Relaxed point defects in Pd2Pt8Zn (C2/m)

Each is one defect in a periodic cell, named by the atoms that it adds and removes. Nearby atoms may have rearranged, and its site needn't be the most stable one. Unless it was free, the lattice is the bulk crystal's, which may come from another functional.

One interstitial Si atom (Pd12Pt48SiZn6), relaxed in r2SCAN with the lattice free:
67
Lattice="-5.4497 -5.8961 -6.0056 5.4497 -5.8961 6.0056 -14.2133 0 0.0685" pbc="T T T"
Pt -8.122 -5.898 -5.462
Pt -10.941 -5.898 -4.898
Pt -13.638 -5.898 -4.343
Pd -9.217 -7.86 -3.771
Pd -16.306 -5.898 -3.839
Pd -9.217 -3.936 -3.771
Pt -5.033 -5.898 -3.52
Pt -12.007 -7.829 -3.298
Pt -12.007 -3.967 -3.298
Pt -14.74 -7.878 -2.603
Pt -7.637 -5.898 -2.63
Pt -14.74 -3.918 -2.603
Pd -3.288 -8.107 -2.243
Pd -10.362 -5.898 -2.175
Pd -3.288 -3.689 -2.243
Si -3.345 -5.898 -1.986
Pt -13.028 -5.898 -1.65
Pt -13.097 -9.835 -1.622
Pt -5.992 -7.885 -1.611
Pt -5.992 -3.911 -1.611
Pt -13.097 -1.961 -1.622
Pt -1.571 -9.872 -1.055
Pt -1.571 -1.924 -1.055
Pt -8.689 -7.872 -1.03
Pt -8.689 -3.924 -1.03
Pt -1.355 -5.898 -0.912
Pt -4.404 -9.871 -0.478
Pt -11.488 -7.853 -0.491
Pt -11.488 -3.943 -0.491
Pt -4.404 -1.925 -0.478
Pt -4.663 -5.898 -0.191
Zn -7.113 -9.847 0.029
Zn -14.176 -7.934 0.049
Zn -7.231 -5.898 0.034
Zn -14.176 -3.862 0.049
Zn -7.113 -1.949 0.029
Pt -2.738 -7.85 0.52
Pt -9.806 -5.898 0.532
Pt -2.738 -3.945 0.52
Pt -9.803 -9.811 0.551
Pt -9.803 -1.985 0.551
Pt -12.601 -9.803 1.077
Pt -5.534 -7.987 1.133
Pt -12.647 -5.898 1.063
Pt -5.534 -3.809 1.133
Pt -12.601 -1.993 1.077
Pt -1.116 -9.761 1.635
Pt -1.116 -2.034 1.635
Pt -8.201 -7.876 1.676
Pt -1.163 -5.898 1.737
Pt -8.201 -3.92 1.676
Pd -10.875 -7.801 2.206
Pd -10.875 -3.995 2.206
Pd -3.798 -5.898 2.317
Pt 0.515 -7.812 2.61
Pt -6.539 -5.898 2.637
Pt 0.515 -3.984 2.61
Pt -2.205 -7.871 3.401
Pt -9.289 -5.898 3.377
Pt -2.205 -3.925 3.401
Pd -4.975 -7.879 3.844
Pd 2.121 -5.898 3.796
Pd -4.975 -3.917 3.844
Pt -0.567 -5.898 4.421
Pt -3.262 -5.898 5.002
Pt -6.051 -5.898 5.487
Zn -8.726 -5.898 5.975
